Relaxed structures from a DFT study of an adatom of Ti on free-standing monolayer phosphorene

They can include metastable forms and reference structures, such as a clean host or a free molecule. Learned potentials proposed many of the starting structures, and made any amorphous part.

A slab (P144Ti, net moment 4 μB), relaxed in HSE06:
145
Lattice="19.7035 0 0 0 27.4992 0 0 0 18" pbc="T T F"
P 1.63 2.72 7.15
P 18.074 2.719 7.148
P 0 4.195 7.121
P 3.284 4.178 7.236
P 16.419 4.175 7.232
P 0 26.993 7.206
P 4.925 2.702 7.266
P 8.213 2.697 7.302
P 11.49 2.696 7.301
P 14.778 2.698 7.263
P 6.572 4.17 7.286
P 9.852 4.171 7.302
P 13.132 4.167 7.282
P 1.634 7.314 7.308
P 4.919 7.295 7.33
P 8.21 7.294 7.332
P 11.494 7.295 7.33
P 14.785 7.297 7.326
P 18.07 7.314 7.306
P 0.001 8.79 7.34
P 3.286 8.774 7.343
P 16.419 8.775 7.341
P 1.671 25.563 7.313
P 18.032 25.564 7.312
P 3.266 27.085 7.342
P 6.567 27.088 7.346
P 9.852 27.084 7.344
P 13.136 27.088 7.345
P 16.437 27.086 7.34
P 6.564 8.76 7.358
P 9.852 8.766 7.354
P 13.14 8.761 7.357
P 1.64 11.881 7.392
P 4.926 11.879 7.396
P 8.209 11.875 7.399
P 11.495 11.875 7.399
P 14.778 11.878 7.395
P 18.064 11.88 7.392
P 3.284 13.347 7.409
P 6.569 13.346 7.412
P 9.852 13.342 7.413
P 13.135 13.345 7.412
P 16.42 13.346 7.409
P 0 13.351 7.406
P 1.642 16.449 7.423
P 18.062 16.449 7.422
P 4.927 16.451 7.426
P 8.211 16.45 7.429
P 11.492 16.45 7.429
P 14.777 16.451 7.425
P 0 17.918 7.421
P 3.284 17.917 7.423
P 6.57 17.918 7.428
P 9.852 17.92 7.429
P 13.134 17.918 7.427
P 16.42 17.917 7.423
P 1.645 21.018 7.399
P 4.931 21.023 7.408
P 8.212 21.031 7.414
P 11.491 21.031 7.413
P 14.772 21.022 7.407
P 18.059 21.017 7.398
P 0 22.482 7.378
P 3.287 22.487 7.389
P 6.568 22.497 7.397
P 9.852 22.502 7.402
P 13.136 22.497 7.396
P 16.416 22.487 7.387
P 4.92 25.626 7.361
P 8.207 25.616 7.364
P 11.496 25.615 7.364
P 14.784 25.627 7.359
P 1.565 1.897 9.25
P 18.138 1.895 9.248
P 0 0.357 9.271
P 3.265 4.947 9.34
P 16.437 4.948 9.335
P 0 4.986 9.252
P 6.55 0.445 9.41
P 9.852 0.431 9.41
P 13.154 0.446 9.409
P 3.264 0.462 9.412
P 16.439 0.461 9.411
P 4.913 1.925 9.363
P 8.207 1.902 9.391
P 11.497 1.902 9.391
P 14.791 1.926 9.361
P 6.562 4.973 9.372
P 9.853 4.978 9.385
P 13.143 4.972 9.368
P 1.652 6.45 9.375
P 4.905 6.426 9.394
P 8.205 6.444 9.397
P 11.501 6.443 9.395
P 14.797 6.426 9.389
P 18.051 6.45 9.373
P 0.001 9.566 9.44
P 3.282 9.56 9.437
P 6.564 9.557 9.446
P 9.852 9.557 9.444
P 13.14 9.557 9.446
P 16.422 9.559 9.436
P 0 23.333 9.445
P 1.638 24.803 9.417
P 4.918 24.817 9.445
P 11.497 24.816 9.45
P 14.786 24.818 9.443
P 18.065 24.803 9.416
P 1.643 11.033 9.462
P 4.924 11.029 9.463
P 8.208 11.024 9.465
P 11.496 11.025 9.465
P 14.781 11.028 9.463
P 18.06 11.031 9.461
P 0 14.154 9.493
P 3.284 14.154 9.494
P 6.567 14.152 9.496
P 9.852 14.151 9.496
P 13.137 14.152 9.495
P 16.42 14.154 9.493
P 1.642 15.623 9.5
P 4.926 15.623 9.502
P 8.21 15.621 9.504
P 11.494 15.621 9.504
P 14.778 15.623 9.501
P 18.061 15.623 9.5
P 0 18.748 9.496
P 3.284 18.748 9.498
P 6.568 18.747 9.502
P 13.136 18.748 9.502
P 16.419 18.748 9.498
P 9.852 18.75 9.504
P 1.642 20.217 9.487
P 4.927 20.217 9.492
P 8.209 20.219 9.496
P 11.495 20.219 9.496
P 14.777 20.217 9.491
P 18.062 20.217 9.486
P 3.284 23.338 9.456
P 6.562 23.349 9.464
P 9.852 23.348 9.47
P 13.142 23.349 9.463
P 16.42 23.339 9.454
P 8.207 24.816 9.451
Ti 19.701 3.092 10.879

A slab (P144Ti, charge -1, net moment 1 μB), relaxed in r2SCAN+rVV10:
145
Lattice="19.7268 0 0 0 27.5215 0 0 0 18" pbc="T T F"
P 1.784 3.007 7.111
P 4.966 2.871 7.439
P 19.677 4.238 7.403
P 3.424 4.479 7.421
P 18.123 2.656 7.604
P 8.249 2.757 7.576
P 16.465 4.115 7.642
P 9.9 4.216 7.632
P 13.165 4.19 7.649
P 6.653 4.278 7.564
P 11.516 2.723 7.659
P 14.78 2.676 7.672
P 3.276 26.989 7.724
P 6.544 27.002 7.705
P 1.643 7.336 7.803
P 14.829 7.323 7.821
P 18.106 7.3 7.839
P 4.961 7.39 7.788
P 8.24 7.401 7.774
P 11.53 7.374 7.788
P 9.864 27.028 7.778
P 3.281 8.814 7.894
P 13.199 8.811 7.893
P 16.479 8.776 7.924
P 19.723 8.789 7.899
P 6.594 8.87 7.884
P 9.893 8.856 7.875
P 4.913 25.514 7.854
P 8.213 25.563 7.868
P 11.519 25.571 7.927
P 13.161 27.043 7.895
P 4.93 11.91 8.048
P 8.229 11.916 8.049
P 11.526 11.913 8.046
P 1.556 25.641 8.041
P 1.645 11.905 8.054
P 14.817 11.903 8.055
P 18.091 11.902 8.057
P 0.003 13.37 8.11
P 3.285 13.375 8.104
P 6.576 13.375 8.1
P 9.878 13.379 8.098
P 13.174 13.373 8.104
P 16.454 13.373 8.11
P 4.909 21.027 8.131
P 8.206 21.017 8.127
P 11.5 21.022 8.139
P 3.263 22.495 8.106
P 6.561 22.483 8.074
P 9.852 22.482 8.079
P 13.147 22.485 8.107
P 16.419 22.492 8.147
P 14.827 25.61 8.056
P 18.09 25.623 8.138
P 16.456 27.086 8.053
P 1.636 16.47 8.173
P 4.923 16.465 8.167
P 8.215 16.462 8.164
P 11.508 16.46 8.165
P 14.8 16.468 8.172
P 18.082 16.469 8.175
P 3.28 17.934 8.177
P 6.569 17.929 8.169
P 9.861 17.926 8.17
P 13.15 17.929 8.176
P 16.44 17.937 8.185
P 19.721 17.938 8.187
P 1.616 21.036 8.157
P 14.785 21.012 8.15
P 18.074 21.04 8.176
P 19.708 22.515 8.151
P 19.708 27.16 8.311
P 1.611 1.917 8.992
P 4.916 2.044 9.542
P 3.241 0.656 9.609
P 0.062 4.809 9.596
P 3.326 4.923 9.615
P 6.502 0.538 9.688
P 8.183 1.948 9.67
P 6.611 4.977 9.707
P 9.875 4.984 9.749
P 9.813 0.482 9.796
P 11.446 1.95 9.775
P 14.689 2.009 9.808
P 16.45 4.872 9.771
P 13.155 4.953 9.767
P 1.654 6.335 9.83
P 4.951 6.416 9.811
P 11.528 6.435 9.825
P 8.239 6.453 9.808
P 13.091 0.508 9.907
P 18.068 1.92 9.868
P 18.135 6.28 9.88
P 14.833 6.377 9.859
P 0.012 9.51 10.041
P 3.293 9.519 10.032
P 6.594 9.543 10.023
P 9.882 9.538 10.017
P 13.173 9.522 10.028
P 4.918 24.889 10.015
P 8.199 24.892 10.016
P 16.349 0.591 10.076
P 16.459 9.511 10.057
P 1.648 10.985 10.112
P 4.934 10.995 10.102
P 8.24 11.013 10.104
P 11.533 10.997 10.098
P 14.819 10.986 10.112
P 18.1 10.981 10.118
P 6.563 23.421 10.118
P 9.832 23.413 10.124
P 1.65 24.869 10.144
P 11.485 24.869 10.062
P 0.002 14.141 10.23
P 3.286 14.141 10.221
P 6.575 14.14 10.214
P 9.869 14.139 10.212
P 13.16 14.14 10.219
P 16.445 14.141 10.229
P 4.93 15.612 10.248
P 8.221 15.609 10.243
P 11.513 15.61 10.245
P 4.923 20.242 10.239
P 8.211 20.238 10.234
P 11.497 20.233 10.245
P 16.39 23.32 10.233
P 0 23.387 10.228
P 3.295 23.399 10.163
P 13.116 23.387 10.168
P 14.777 24.835 10.169
P 18.03 24.804 10.217
P 1.643 15.613 10.256
P 14.802 15.612 10.255
P 18.087 15.613 10.26
P 3.281 18.769 10.267
P 6.566 18.769 10.254
P 9.853 18.762 10.256
P 13.138 18.756 10.267
P 16.431 18.762 10.281
P 19.721 18.765 10.283
P 1.636 20.239 10.262
P 14.781 20.228 10.258
P 18.074 20.234 10.278
P 19.4 0.298 10.46
Ti 0.408 2.637 10.889

A slab (P144Ti, charge -1, net moment 3 μB), relaxed in r2SCAN+rVV10:
145
Lattice="19.7268 0 0 0 27.5215 0 0 0 18" pbc="T T F"
P 1.792 3.023 7.109
P 4.967 2.882 7.441
P 19.685 4.245 7.425
P 3.429 4.494 7.427
P 18.145 2.642 7.648
P 8.252 2.761 7.583
P 9.905 4.218 7.645
P 6.657 4.283 7.571
P 11.519 2.721 7.672
P 14.782 2.664 7.701
P 16.474 4.094 7.675
P 13.172 4.183 7.669
P 3.275 26.999 7.72
P 6.54 27.01 7.708
P 1.649 7.339 7.806
P 14.83 7.322 7.825
P 18.11 7.304 7.844
P 4.965 7.387 7.795
P 8.244 7.397 7.78
P 11.532 7.368 7.794
P 4.91 25.521 7.848
P 9.859 27.035 7.785
P 0.001 8.793 7.899
P 3.289 8.815 7.891
P 13.199 8.808 7.894
P 16.478 8.777 7.922
P 6.599 8.865 7.886
P 9.897 8.852 7.877
P 8.208 25.57 7.867
P 11.511 25.575 7.929
P 13.152 27.046 7.908
P 1.647 11.906 8.047
P 4.933 11.91 8.04
P 8.231 11.915 8.042
P 11.526 11.912 8.039
P 14.815 11.905 8.048
P 1.557 25.645 8.03
P 18.093 11.904 8.051
P 0.005 13.372 8.101
P 3.287 13.375 8.095
P 6.579 13.375 8.091
P 9.879 13.378 8.09
P 13.172 13.374 8.095
P 16.454 13.373 8.101
P 1.614 21.038 8.148
P 4.905 21.031 8.121
P 8.202 21.019 8.117
P 11.494 21.022 8.13
P 14.78 21.014 8.142
P 3.26 22.5 8.099
P 6.558 22.485 8.067
P 9.847 22.485 8.072
P 13.14 22.485 8.1
P 16.415 22.495 8.145
P 19.706 22.517 8.145
P 14.817 25.612 8.054
P 18.081 25.621 8.131
P 16.447 27.086 8.063
P 1.635 16.471 8.162
P 4.922 16.466 8.156
P 8.214 16.463 8.153
P 11.505 16.46 8.155
P 14.797 16.469 8.162
P 18.081 16.47 8.165
P 3.279 17.935 8.167
P 6.568 17.93 8.158
P 9.86 17.927 8.16
P 13.147 17.93 8.166
P 16.439 17.938 8.176
P 19.721 17.94 8.177
P 18.071 21.043 8.167
P 19.702 27.158 8.295
P 1.606 1.909 8.976
P 4.913 2.054 9.546
P 3.241 0.66 9.61
P 0.068 4.844 9.607
P 3.329 4.927 9.625
P 6.495 0.545 9.695
P 8.178 1.951 9.678
P 6.615 4.978 9.718
P 9.805 0.483 9.807
P 11.44 1.948 9.789
P 14.681 1.995 9.837
P 16.455 4.875 9.792
P 9.879 4.984 9.763
P 13.159 4.955 9.785
P 1.67 6.356 9.841
P 4.957 6.419 9.822
P 11.531 6.437 9.836
P 8.243 6.454 9.819
P 13.078 0.501 9.928
P 18.048 1.903 9.88
P 18.129 6.3 9.887
P 14.837 6.378 9.868
P 0.014 9.518 10.038
P 3.297 9.524 10.029
P 6.597 9.546 10.024
P 9.884 9.541 10.018
P 13.175 9.525 10.028
P 4.915 24.892 10.01
P 8.194 24.892 10.014
P 16.329 0.563 10.095
P 16.46 9.516 10.051
P 1.652 10.99 10.107
P 4.938 10.999 10.097
P 8.242 11.016 10.101
P 11.535 11.001 10.095
P 14.819 10.991 10.107
P 18.1 10.987 10.113
P 6.557 23.422 10.112
P 9.825 23.411 10.12
P 1.647 24.873 10.134
P 11.478 24.866 10.063
P 0.003 14.143 10.22
P 3.288 14.143 10.212
P 6.575 14.142 10.205
P 9.868 14.141 10.205
P 13.159 14.142 10.21
P 16.444 14.143 10.219
P 1.645 15.614 10.245
P 4.931 15.614 10.238
P 8.221 15.611 10.234
P 11.512 15.612 10.236
P 14.8 15.615 10.245
P 18.086 15.614 10.249
P 6.563 18.77 10.245
P 9.85 18.763 10.247
P 4.921 20.244 10.23
P 8.208 20.238 10.226
P 11.493 20.233 10.237
P 14.777 20.228 10.248
P 16.385 23.318 10.23
P 3.292 23.402 10.158
P 13.11 23.384 10.164
P 19.724 23.391 10.22
P 14.771 24.832 10.165
P 18.025 24.805 10.207
P 3.28 18.77 10.257
P 13.134 18.756 10.257
P 16.428 18.762 10.271
P 19.72 18.766 10.273
P 1.635 20.239 10.251
P 18.072 20.234 10.267
P 19.408 0.3 10.442
Ti 0.418 2.653 10.891

A slab (P144Ti, charge -1, net moment 1 μB), relaxed in r2SCAN+rVV10:
145
Lattice="19.7268 0 0 0 27.5215 0 0 0 18" pbc="T T F"
P 0 27.122 7.094
P 1.634 25.656 7.164
P 18.094 25.656 7.163
P 0 22.46 7.301
P 4.944 25.646 7.342
P 14.783 25.646 7.341
P 3.292 27.113 7.305
P 16.436 27.113 7.305
P 1.638 2.703 7.428
P 8.223 2.715 7.448
P 11.504 2.715 7.447
P 18.09 2.703 7.428
P 1.667 21.027 7.443
P 18.06 21.027 7.443
P 8.23 25.639 7.39
P 11.497 25.64 7.389
P 6.592 27.115 7.371
P 9.863 27.117 7.396
P 13.135 27.115 7.37
P 4.929 2.706 7.451
P 14.798 2.706 7.45
P 0 4.175 7.476
P 3.283 4.17 7.483
P 6.572 4.176 7.49
P 9.863 4.189 7.482
P 13.155 4.176 7.489
P 16.444 4.17 7.482
P 1.645 7.297 7.543
P 4.934 7.296 7.548
P 8.221 7.292 7.548
P 11.505 7.292 7.548
P 14.793 7.296 7.546
P 18.082 7.297 7.543
P 0 17.935 7.532
P 3.294 17.936 7.54
P 6.578 17.942 7.547
P 9.863 17.948 7.548
P 13.149 17.942 7.546
P 16.433 17.936 7.539
P 4.921 21.086 7.498
P 8.219 21.059 7.491
P 11.508 21.059 7.49
P 14.806 21.086 7.497
P 3.267 22.546 7.461
P 6.579 22.534 7.466
P 9.863 22.529 7.459
P 13.147 22.534 7.465
P 16.46 22.545 7.459
P 0 8.764 7.565
P 3.29 8.763 7.567
P 6.58 8.762 7.568
P 9.863 8.761 7.568
P 13.147 8.762 7.567
P 16.437 8.763 7.566
P 1.646 11.884 7.585
P 4.937 11.884 7.588
P 8.225 11.881 7.588
P 11.502 11.881 7.587
P 14.79 11.884 7.586
P 18.081 11.884 7.585
P 13.145 13.35 7.587
P 0 13.351 7.583
P 3.291 13.351 7.586
P 6.582 13.35 7.588
P 9.863 13.353 7.587
P 16.436 13.35 7.585
P 1.647 16.47 7.56
P 4.939 16.47 7.564
P 8.224 16.476 7.566
P 11.503 16.476 7.565
P 14.788 16.47 7.562
P 18.08 16.47 7.559
P 0 0.294 9.337
P 1.515 24.889 9.332
P 18.212 24.889 9.331
P 3.267 0.33 9.438
P 16.46 0.329 9.437
P 0 23.304 9.423
P 6.578 0.373 9.487
P 9.864 0.389 9.512
P 13.149 0.373 9.486
P 1.622 1.79 9.501
P 4.91 1.81 9.519
P 14.818 1.81 9.518
P 18.105 1.79 9.501
P 8.214 1.852 9.531
P 11.513 1.852 9.53
P 6.559 23.407 9.541
P 9.864 23.387 9.545
P 13.168 23.408 9.54
P 3.241 23.475 9.529
P 16.485 23.475 9.528
P 4.926 24.893 9.462
P 8.219 24.859 9.51
P 11.508 24.859 9.509
P 14.801 24.893 9.46
P 0 4.956 9.592
P 3.284 4.956 9.594
P 6.574 4.959 9.604
P 9.864 4.962 9.604
P 13.153 4.959 9.603
P 16.443 4.956 9.593
P 1.642 6.427 9.62
P 4.929 6.427 9.626
P 8.218 6.429 9.635
P 11.509 6.429 9.634
P 14.798 6.427 9.625
P 18.085 6.427 9.62
P 0 18.804 9.611
P 3.283 18.809 9.615
P 6.57 18.811 9.629
P 9.864 18.806 9.636
P 13.157 18.811 9.628
P 16.444 18.809 9.614
P 1.638 20.278 9.574
P 4.925 20.281 9.601
P 8.218 20.275 9.607
P 11.509 20.275 9.606
P 14.802 20.281 9.6
P 18.089 20.278 9.573
P 0 9.576 9.665
P 3.29 9.576 9.667
P 6.578 9.573 9.672
P 9.864 9.572 9.677
P 13.15 9.573 9.671
P 16.437 9.576 9.666
P 1.645 11.045 9.674
P 4.935 11.045 9.678
P 8.221 11.043 9.684
P 11.506 11.043 9.684
P 14.792 11.045 9.677
P 18.082 11.045 9.673
P 0 14.192 9.671
P 3.29 14.192 9.674
P 6.58 14.19 9.681
P 9.864 14.194 9.684
P 13.148 14.19 9.68
P 16.437 14.192 9.673
P 1.645 15.661 9.661
P 4.936 15.661 9.665
P 8.22 15.663 9.673
P 11.507 15.663 9.672
P 14.791 15.661 9.664
P 18.082 15.661 9.661
Ti -0.001 26 10.906

A slab (P144Ti, charge -1, net moment 5 μB), relaxed in r2SCAN+rVV10:
145
Lattice="19.7268 0 0 0 27.5215 0 0 0 18" pbc="T T F"
P 1.635 25.66 7.133
P 18.092 25.659 7.133
P 0 27.133 7.113
P 0 22.434 7.21
P 3.295 27.115 7.236
P 16.432 27.115 7.236
P 1.64 2.718 7.327
P 4.93 2.705 7.335
P 8.221 2.707 7.33
P 11.506 2.707 7.33
P 14.797 2.705 7.335
P 18.087 2.717 7.327
P 0 4.19 7.349
P 3.293 4.181 7.35
P 9.864 4.177 7.349
P 16.434 4.181 7.35
P 1.675 21.006 7.302
P 18.051 21.006 7.302
P 4.933 21.065 7.349
P 8.218 21.056 7.344
P 11.509 21.055 7.344
P 14.794 21.065 7.348
P 3.276 22.524 7.332
P 6.578 22.53 7.334
P 9.863 22.521 7.329
P 13.148 22.53 7.333
P 16.451 22.523 7.332
P 4.939 25.64 7.257
P 8.224 25.636 7.289
P 11.502 25.636 7.289
P 14.788 25.639 7.258
P 6.585 27.111 7.278
P 9.863 27.108 7.292
P 13.142 27.11 7.278
P 6.575 4.173 7.356
P 13.153 4.172 7.356
P 1.645 7.293 7.39
P 4.937 7.29 7.389
P 8.221 7.289 7.385
P 11.506 7.289 7.385
P 14.79 7.29 7.389
P 18.082 7.293 7.39
P 0 8.761 7.396
P 3.293 8.759 7.398
P 6.58 8.759 7.395
P 9.864 8.757 7.394
P 13.147 8.759 7.396
P 16.434 8.759 7.398
P 1.647 11.876 7.403
P 4.938 11.876 7.404
P 8.223 11.876 7.401
P 11.504 11.876 7.401
P 14.789 11.876 7.404
P 18.08 11.876 7.403
P 0 13.343 7.401
P 3.293 13.343 7.402
P 6.581 13.345 7.402
P 9.863 13.346 7.398
P 13.146 13.345 7.402
P 16.434 13.343 7.402
P 1.65 16.458 7.381
P 4.942 16.46 7.387
P 8.222 16.468 7.388
P 11.505 16.468 7.388
P 14.784 16.459 7.387
P 18.077 16.457 7.381
P 0 17.921 7.368
P 3.296 17.925 7.376
P 6.578 17.937 7.378
P 9.863 17.937 7.377
P 13.148 17.937 7.378
P 16.43 17.925 7.376
P 1.569 24.845 9.249
P 18.157 24.844 9.248
P 0 0.378 9.275
P 0 23.309 9.286
P 3.276 0.353 9.358
P 6.579 0.382 9.389
P 9.863 0.389 9.405
P 13.148 0.381 9.389
P 16.452 0.352 9.357
P 4.919 1.831 9.414
P 14.808 1.831 9.414
P 18.073 1.85 9.404
P 1.654 1.85 9.404
P 8.219 1.856 9.42
P 11.508 1.856 9.42
P 0 18.772 9.448
P 1.642 20.241 9.417
P 18.084 20.241 9.417
P 4.931 20.252 9.449
P 14.796 20.252 9.449
P 3.27 23.406 9.416
P 6.567 23.381 9.419
P 9.863 23.367 9.424
P 13.159 23.381 9.419
P 16.456 23.405 9.416
P 8.222 24.84 9.402
P 11.505 24.839 9.403
P 4.928 24.86 9.37
P 14.798 24.859 9.371
P 0 4.98 9.455
P 3.29 4.978 9.454
P 6.579 4.975 9.464
P 9.863 4.973 9.464
P 13.148 4.975 9.463
P 16.437 4.977 9.454
P 1.646 6.448 9.474
P 4.936 6.446 9.477
P 8.223 6.444 9.48
P 11.504 6.444 9.48
P 14.791 6.445 9.477
P 18.081 6.447 9.475
P 0 9.58 9.49
P 3.292 9.579 9.493
P 6.582 9.579 9.497
P 9.863 9.574 9.5
P 13.145 9.579 9.497
P 16.435 9.579 9.493
P 1.646 11.048 9.495
P 4.938 11.048 9.499
P 8.225 11.048 9.502
P 11.502 11.048 9.502
P 14.789 11.048 9.499
P 18.081 11.048 9.495
P 0 14.178 9.489
P 3.292 14.179 9.491
P 6.583 14.178 9.498
P 9.863 14.177 9.499
P 13.144 14.178 9.498
P 16.435 14.179 9.491
P 1.646 15.646 9.479
P 4.938 15.646 9.487
P 8.224 15.65 9.493
P 11.503 15.65 9.493
P 14.789 15.646 9.487
P 18.081 15.646 9.479
P 3.291 18.777 9.459
P 6.577 18.784 9.468
P 9.863 18.783 9.472
P 13.149 18.784 9.468
P 16.435 18.776 9.459
P 8.221 20.253 9.455
P 11.506 20.253 9.455
Ti -0.002 25.999 10.887

A slab (P144Ti, charge -1, net moment 1 μB), relaxed in HSE06:
145
Lattice="19.7035 0 0 0 27.4992 0 0 0 18" pbc="T T F"
P 1.787 3.024 7.106
P 4.958 2.888 7.409
P 19.649 4.24 7.392
P 3.423 4.5 7.4
P 8.241 2.768 7.546
P 6.646 4.289 7.539
P 11.506 2.73 7.63
P 14.768 2.681 7.649
P 18.11 2.654 7.59
P 16.455 4.115 7.623
P 9.893 4.223 7.604
P 13.156 4.194 7.625
P 8.233 7.402 7.748
P 3.261 26.971 7.711
P 6.532 26.982 7.681
P 1.642 7.332 7.781
P 14.816 7.32 7.797
P 18.089 7.292 7.818
P 4.959 7.39 7.765
P 11.521 7.374 7.763
P 4.9 25.498 7.84
P 8.199 25.544 7.846
P 9.849 27.007 7.753
P 3.277 8.81 7.87
P 13.189 8.808 7.868
P 16.466 8.769 7.902
P 19.7 8.784 7.877
P 6.59 8.87 7.859
P 9.887 8.855 7.85
P 11.504 25.553 7.906
P 13.145 27.023 7.873
P 1.645 11.897 8.027
P 4.926 11.902 8.022
P 8.222 11.91 8.022
P 11.514 11.906 8.019
P 14.801 11.896 8.028
P 18.072 11.894 8.029
P 1.544 25.623 8.036
P 14.808 25.592 8.04
P 16.435 27.065 8.045
P 0.004 13.362 8.084
P 3.282 13.366 8.078
P 6.57 13.367 8.073
P 9.868 13.372 8.071
P 13.161 13.365 8.077
P 16.438 13.365 8.084
P 11.494 16.449 8.138
P 1.634 16.459 8.146
P 4.917 16.454 8.141
P 8.205 16.451 8.138
P 14.782 16.457 8.145
P 18.061 16.458 8.148
P 6.561 17.918 8.144
P 9.849 17.915 8.143
P 13.135 17.917 8.15
P 1.612 21.023 8.136
P 4.9 21.014 8.11
P 8.193 21.003 8.103
P 11.484 21.006 8.115
P 14.765 20.995 8.126
P 3.257 22.482 8.086
P 6.551 22.469 8.053
P 9.838 22.467 8.055
P 13.13 22.468 8.083
P 16.397 22.475 8.124
P 19.684 22.502 8.13
P 18.063 25.596 8.129
P 3.276 17.923 8.151
P 16.421 17.926 8.159
P 19.698 17.928 8.161
P 18.052 21.025 8.153
P 19.669 27.136 8.305
P 1.603 1.928 8.97
P 4.909 2.057 9.495
P 6.493 0.552 9.644
P 3.237 0.669 9.576
P 8.174 1.958 9.625
P 0.061 4.817 9.576
P 3.329 4.932 9.581
P 11.431 1.957 9.731
P 16.434 4.87 9.743
P 6.606 4.981 9.669
P 9.867 4.986 9.708
P 13.143 4.952 9.73
P 9.799 0.491 9.754
P 18.043 1.919 9.837
P 14.67 2.014 9.773
P 1.654 6.338 9.797
P 4.95 6.424 9.776
P 11.519 6.436 9.786
P 14.82 6.375 9.823
P 8.234 6.456 9.768
P 13.073 0.515 9.87
P 18.116 6.282 9.852
P 0.014 9.507 10.006
P 3.291 9.516 9.994
P 6.59 9.541 9.985
P 9.874 9.536 9.978
P 13.161 9.519 9.989
P 16.443 9.508 10.02
P 11.469 24.849 10.027
P 4.911 24.87 9.987
P 8.188 24.874 9.981
P 16.327 0.596 10.053
P 1.648 10.982 10.072
P 4.93 10.991 10.063
P 8.234 11.01 10.065
P 11.523 10.994 10.058
P 14.805 10.982 10.072
P 18.081 10.978 10.079
P 3.291 23.38 10.133
P 6.554 23.404 10.083
P 9.818 23.396 10.087
P 13.096 23.366 10.132
P 1.645 24.847 10.124
P 14.757 24.812 10.138
P 0.003 14.132 10.189
P 3.283 14.132 10.181
P 6.568 14.132 10.173
P 9.858 14.131 10.172
P 13.145 14.132 10.178
P 16.427 14.132 10.188
P 1.642 15.603 10.216
P 4.925 15.602 10.208
P 8.212 15.599 10.203
P 11.5 15.601 10.205
P 14.785 15.603 10.214
P 18.067 15.603 10.219
P 9.84 18.749 10.217
P 13.121 18.742 10.227
P 16.41 18.748 10.241
P 3.276 18.755 10.228
P 6.557 18.755 10.216
P 19.697 18.751 10.244
P 1.633 20.224 10.226
P 4.916 20.227 10.203
P 8.2 20.223 10.197
P 11.482 20.217 10.207
P 14.762 20.212 10.22
P 18.052 20.219 10.241
P 16.367 23.297 10.198
P 19.701 23.364 10.197
P 18.005 24.78 10.197
P 19.361 0.282 10.436
Ti 0.398 2.638 10.894

A slab (P144Ti, charge -1, net moment 3 μB), relaxed in HSE06:
145
Lattice="19.7035 0 0 0 27.4992 0 0 0 18" pbc="T T F"
P 1.798 3.042 7.101
P 4.959 2.901 7.413
P 19.66 4.248 7.413
P 3.429 4.517 7.408
P 18.14 2.635 7.638
P 11.511 2.725 7.649
P 8.244 2.772 7.557
P 9.9 4.223 7.622
P 6.653 4.295 7.55
P 14.774 2.665 7.685
P 16.471 4.087 7.663
P 13.166 4.183 7.651
P 3.258 26.98 7.707
P 6.528 26.989 7.686
P 1.651 7.337 7.787
P 14.821 7.317 7.808
P 18.098 7.296 7.827
P 4.965 7.389 7.776
P 8.24 7.399 7.76
P 11.526 7.368 7.776
P 4.895 25.506 7.837
P 8.193 25.55 7.849
P 9.844 27.012 7.763
P 0.005 8.79 7.884
P 3.287 8.813 7.872
P 13.192 8.804 7.878
P 16.469 8.769 7.907
P 6.597 8.867 7.868
P 9.893 8.851 7.86
P 11.495 25.554 7.912
P 13.135 27.023 7.89
P 1.648 11.897 8.025
P 4.93 11.902 8.021
P 8.225 11.908 8.023
P 11.517 11.905 8.02
P 14.803 11.897 8.028
P 18.077 11.895 8.029
P 6.548 22.471 8.049
P 1.544 25.626 8.027
P 14.798 25.59 8.041
P 0.009 13.364 8.08
P 3.286 13.366 8.074
P 6.574 13.367 8.071
P 9.871 13.371 8.07
P 13.162 13.366 8.075
P 16.44 13.365 8.081
P 11.493 16.449 8.134
P 1.634 16.459 8.14
P 4.917 16.455 8.135
P 8.205 16.451 8.132
P 14.782 16.458 8.14
P 18.062 16.459 8.143
P 3.276 17.924 8.146
P 6.561 17.918 8.138
P 9.849 17.915 8.139
P 13.133 17.918 8.145
P 1.611 21.025 8.131
P 4.897 21.016 8.104
P 8.19 21.004 8.099
P 11.479 21.005 8.111
P 14.762 20.997 8.122
P 18.05 21.027 8.148
P 3.254 22.486 8.083
P 9.834 22.468 8.053
P 13.124 22.468 8.081
P 16.394 22.477 8.124
P 19.682 22.504 8.128
P 18.054 25.592 8.124
P 16.426 27.062 8.056
P 16.421 17.927 8.154
P 19.699 17.929 8.156
P 19.662 27.132 8.288
P 1.594 1.925 8.952
P 4.904 2.066 9.498
P 3.233 0.675 9.575
P 8.168 1.959 9.636
P 0.072 4.857 9.588
P 3.335 4.936 9.593
P 6.484 0.557 9.651
P 11.426 1.952 9.75
P 6.612 4.983 9.683
P 9.873 4.986 9.726
P 9.79 0.49 9.767
P 14.664 1.996 9.807
P 16.444 4.871 9.768
P 13.151 4.952 9.753
P 1.674 6.361 9.813
P 4.958 6.428 9.791
P 11.525 6.435 9.803
P 14.828 6.374 9.836
P 8.239 6.456 9.784
P 13.061 0.504 9.893
P 18.021 1.9 9.852
P 18.112 6.303 9.864
P 0.019 9.514 10.012
P 3.297 9.52 9.998
P 6.594 9.544 9.993
P 9.878 9.539 9.987
P 13.166 9.522 9.997
P 16.447 9.512 10.023
P 11.462 24.845 10.032
P 4.907 24.874 9.984
P 8.182 24.873 9.983
P 16.307 0.562 10.073
P 1.654 10.987 10.074
P 4.935 10.996 10.065
P 8.238 11.013 10.068
P 11.527 10.997 10.062
P 14.809 10.986 10.073
P 18.084 10.983 10.08
P 3.288 23.383 10.13
P 6.547 23.405 10.081
P 9.81 23.392 10.088
P 13.091 23.362 10.132
P 1.642 24.85 10.116
P 14.751 24.807 10.137
P 0.005 14.134 10.186
P 3.286 14.133 10.178
P 6.569 14.133 10.171
P 9.859 14.133 10.17
P 13.147 14.134 10.176
P 16.428 14.134 10.185
P 1.645 15.604 10.21
P 4.926 15.604 10.203
P 8.213 15.601 10.199
P 11.502 15.602 10.202
P 14.787 15.605 10.209
P 18.068 15.605 10.214
P 9.837 18.749 10.213
P 13.119 18.741 10.223
P 16.409 18.747 10.236
P 3.276 18.755 10.223
P 6.554 18.755 10.211
P 19.696 18.752 10.239
P 1.633 20.224 10.22
P 4.915 20.228 10.197
P 8.198 20.223 10.192
P 11.48 20.216 10.203
P 14.76 20.212 10.215
P 18.05 20.219 10.234
P 16.363 23.294 10.199
P 19.698 23.367 10.193
P 18 24.78 10.191
P 19.372 0.286 10.416
Ti 0.411 2.662 10.899
